Relaxed structures: amorphous C84B8Si8 at 2.232 g/cm³

A learned potential made each cell by melting and quenching, and DFT then relaxed it at 0 K.

A cell of the glass, at a fixed density (8 B, 84 C and 8 Si atoms), relaxed in r2SCAN+rVV10:
100
Lattice="9.94 0 0 0 9.94 0 0 0 9.94" pbc="T T T"
B 7.451 4.294 0.022
C 0.259 2.539 0.135
B 1.476 3.481 0.083
C 8.703 5.339 0.101
C 8.01 9.806 0.057
C 5.368 1.693 0.213
C 1.049 7.538 0.39
C 2.084 8.551 0.505
C 7.301 5.842 0.585
C 4.464 0.697 0.685
C 6.284 2.43 0.925
C 8.603 0.19 1.157
C 7.235 3.198 1.31
C 3.579 5.589 1.299
C 4.617 6.55 1.252
Si 9.753 5.477 1.643
C 0.369 7.232 1.614
C 2.386 9.154 1.755
Si 9.792 2.451 1.942
Si 1.574 3.952 2.062
C 7.159 5.76 2.057
C 9.18 0.73 2.215
Si 4.065 9.761 2.188
C 8.113 3.398 2.508
C 5.218 7.06 2.468
B 3.147 5 2.612
C 8.298 4.991 2.73
C 0.45 8.131 2.712
C 1.508 9.07 2.802
C 4.863 8.284 2.939
C 6.207 6.149 2.985
C 9.271 8.508 3.524
C 9.126 0.101 3.578
C 1.604 0.165 3.86
C 7.626 2.88 3.862
C 4.222 0.516 4.014
C 3.619 5.163 4.12
C 7.8 0.314 4.191
C 8.195 5.217 4.207
C 8.228 7.93 4.205
B 4.997 9.071 4.204
C 0.391 0.708 4.33
C 2.784 0.816 4.26
C 7.274 1.615 4.429
B 6.17 5.497 4.46
C 7.337 9.001 4.621
C 4.88 1.622 4.741
C 7.693 4.031 4.787
C 4.849 4.722 4.755
C 2.656 5.698 4.922
C 8.18 6.608 4.949
C 2.725 2.031 5.005
C 0.365 1.819 5.189
C 4.019 2.548 5.256
C 6.101 8.798 5.376
C 6.146 1.591 5.497
C 1.568 2.474 5.595
C 1.92 6.401 5.653
C 6.839 6.392 5.749
C 4.706 3.747 5.918
C 5.879 7.485 6.014
B 5.686 0.131 6.161
C 7.521 3.575 6.182
Si 9.083 2.485 6.369
C 6.137 2.903 6.364
Si 9.295 7.338 6.368
C 1.156 6.972 6.59
B 1.648 3.438 6.838
C 4.773 7.232 6.844
C 4.037 4.507 7.093
C 0.2 3.792 7.177
C 7.263 5.848 7.151
C 4.604 9.713 7.196
C 7.833 4.481 7.346
C 3.973 8.378 7.262
Si 8.704 9.386 7.355
C 8.743 1.169 7.528
C 2.848 4.027 7.693
C 4.716 5.811 7.681
C 9.308 4.671 7.753
B 6.022 2.839 7.944
C 8.279 6.756 7.858
C 1.606 7.333 7.959
C 2.802 8.199 8.149
C 6.201 5.605 8.175
C 4.519 0.599 8.333
C 6.781 4.148 8.517
C 5.362 1.721 8.71
C 9.338 5.915 8.715
C 7.484 7.596 8.794
C 0.732 6.937 9.014
C 8.026 8.84 8.986
C 2.528 4.278 9.122
C 4.196 6.047 9.054
Si 9.068 1.53 9.209
C 6.48 6.613 9.421
C 2.909 8.935 9.352
C 3.891 0.055 9.489
C 3.301 5.244 9.805
C 5.068 6.753 9.879

A cell of the glass, at a fixed density (8 B, 84 C and 8 Si atoms), relaxed in r2SCAN+rVV10:
100
Lattice="9.94 0 0 0 9.94 0 0 0 9.94" pbc="T T T"
C 7.825 1.859 0.147
C 3.42 2.278 0.056
C 5.825 3.482 0.159
C 1.421 4.645 0.179
Si 8.276 4.735 0.208
C 4.23 6.941 0.166
B 2.103 9.82 0.376
C 2.683 5.28 0.509
C 9.457 0.024 0.702
C 3.046 1.044 0.653
C 4.729 2.677 0.666
C 7.243 3.138 0.72
C 0.198 4.999 0.809
C 8.58 1.071 1.046
B 6.542 7.05 1.145
C 7.689 6.082 1.242
C 4.243 6.666 1.591
C 1.632 9.192 1.686
C 3.869 0.815 1.841
C 4.913 1.77 1.824
C 3.073 5.844 1.821
C 0.246 9.35 1.765
C 0.043 5.838 1.994
C 8.613 6.346 2.211
C 5.455 6.919 2.29
C 8.464 1.426 2.433
Si 7.346 2.836 2.659
C 5.856 1.748 2.888
C 2.431 9.065 2.882
C 3.642 9.874 2.925
C 2.35 5.881 3.039
C 0.968 6.198 2.983
C 9.425 9.262 2.951
C 8.304 7.167 3.33
C 8.715 0.438 3.367
C 5.821 6.624 3.606
C 9.361 8.084 3.825
C 5.755 0.8 3.945
C 1.993 8.249 3.887
Si 3.358 2.983 4.007
C 0.726 7.375 3.957
C 7.104 7.209 4.063
C 4.568 9.861 4.052
C 7.669 3.665 4.297
C 2.89 6.073 4.478
C 8.365 0.415 4.827
Si 4.684 5.77 4.81
C 6.773 0.555 5.083
C 8.833 3.712 5.141
C 4.667 3.888 5.138
C 2.536 7.559 5.082
C 7.266 8.05 5.229
B 8.759 8.721 5.207
C 4.645 9.01 5.222
B 9.534 1.353 5.412
C 9.884 2.871 5.401
Si 6.33 3.251 5.465
C 2.13 5.141 5.486
C 1.032 7.225 5.527
B 6.16 9.054 5.482
B 7.754 4.689 5.703
C 2.344 3.83 5.945
C 3.644 3.146 6.002
C 3.702 8.068 6.005
C 1.061 5.883 6.13
C 0.058 8.266 6.233
C 0.716 0.765 6.334
B 6.46 1.544 6.423
C 4.598 6.8 6.362
C 1.002 3.183 6.487
C 0.864 9.373 6.736
C 1.444 1.817 6.91
C 3.896 1.927 6.976
Si 7.176 6.011 7.093
C 5.084 1.242 7.21
C 0.382 5.556 7.285
Si 8.344 3.608 7.432
C 5.219 6.128 7.421
C 7.581 1.932 7.526
B 3.303 8.767 7.471
Si 9.143 7.198 7.576
C 2.609 1.88 7.719
C 0.455 4.047 7.698
C 1.842 9.134 7.803
C 5.359 0.125 8.202
C 7.307 4.76 8.541
C 4.512 8.945 8.46
C 4.821 5.353 8.55
C 6.697 0.083 8.745
C 7.466 1.342 8.753
C 2.495 2.793 8.864
C 1.455 3.754 8.934
C 8.728 8.507 8.926
C 5.885 4.459 9.061
C 1.279 9.332 9.066
C 7.282 8.817 9.241
C 9.767 9.326 9.359
C 3.688 5.784 9.48
C 4.97 8.043 9.465
C 6.328 7.977 9.858

A cell of the glass, at a fixed density (8 B, 84 C and 8 Si atoms), relaxed in r2SCAN+rVV10:
100
Lattice="9.94 0 0 0 9.94 0 0 0 9.94" pbc="T T T"
Si 7.295 7.328 0.049
C 9.763 8.367 0.038
C 3.579 0.434 0.141
C 7.397 3.44 0.101
C 8.364 5.823 0.477
B 6.259 1.016 0.559
C 1.366 2.135 0.694
C 0.766 3.437 0.787
C 4.75 7.112 1.011
C 2.313 7.122 1.217
C 7.286 3.908 1.407
C 6.109 7.022 1.437
C 0.023 8.316 1.394
C 3.258 0.894 1.47
C 3.62 6.537 1.694
C 6.861 0.275 1.777
C 2.02 1.446 1.802
B 5.495 2.15 1.793
C 7.817 5.286 1.796
C 1.192 7.615 1.991
C 6.482 5.898 2.115
C 6.117 3.454 2.277
C 4.3 1.374 2.441
B 5.383 4.889 2.385
C 3.912 5.358 2.401
C 9.063 8.822 2.411
Si 1.035 4.192 2.486
C 8.002 9.798 2.527
B 2.884 4.435 3.063
Si 5.538 0.283 3.153
C 1.75 1.659 3.3
Si 9.035 5.065 3.296
C 0.9 7.579 3.413
C 0.721 2.667 3.476
Si 3.43 2.604 3.586
C 9.589 8.182 3.568
C 7.875 0.34 4.028
C 9.393 2.433 3.993
C 8.45 3.487 4.028
Si 6.704 3.108 4.104
C 5.062 8.718 4.08
C 1.63 0.494 4.221
C 9.153 1.061 4.382
C 6.585 1.194 4.404
C 3.642 8.446 4.361
C 6.284 8.102 4.527
C 2.452 9.362 4.58
C 3.158 7.142 4.716
C 0.301 0.369 4.84
C 1.599 7.193 4.756
C 7.655 8.989 4.843
C 8.967 8.179 4.886
C 5.321 5.835 5.095
C 3.919 6.022 5.083
C 6.395 6.803 5.065
Si 2.818 4.539 5.182
B 0.489 6.16 5.405
C 8.929 6.715 5.377
C 5.928 4.515 5.48
C 1.608 8.562 5.559
C 3.865 3.007 5.733
C 7.613 6.212 5.659
C 0.126 9.064 5.672
C 6.288 0.705 5.775
C 1.173 4.916 6.024
C 7.106 9.598 6.086
C 3.312 1.764 6.325
C 5.206 3.491 6.261
C 7.13 4.973 6.272
Si 4.692 0.559 6.707
C 2.137 1.49 6.995
C 0.808 4.354 7.137
C 2.164 8.698 7.06
C 4.621 8.688 7.175
C 9.718 8.91 7.159
C 7.149 8.835 7.29
C 6.032 3.295 7.424
C 7.113 4.316 7.502
C 3.436 8.098 7.63
C 2.321 0.185 7.679
C 5.89 8.309 7.741
C 0.905 8.442 7.781
C 8.441 8.737 7.9
B 1.279 2.282 8.034
C 0.618 3.636 8.235
C 5.131 1.169 8.377
C 5.997 2.263 8.429
B 7.87 4.447 8.887
C 3.406 7.473 8.926
C 5.866 7.538 8.885
C 2.485 0.52 9.101
B 0.998 7.97 9.18
C 8.534 8.482 9.302
C 1.595 1.591 9.358
C 0.291 4.111 9.586
C 9.16 5.08 9.551
C 4.656 7.377 9.571
C 4.921 0.614 9.673
C 6.735 2.256 9.661
C 2.251 7.399 9.756
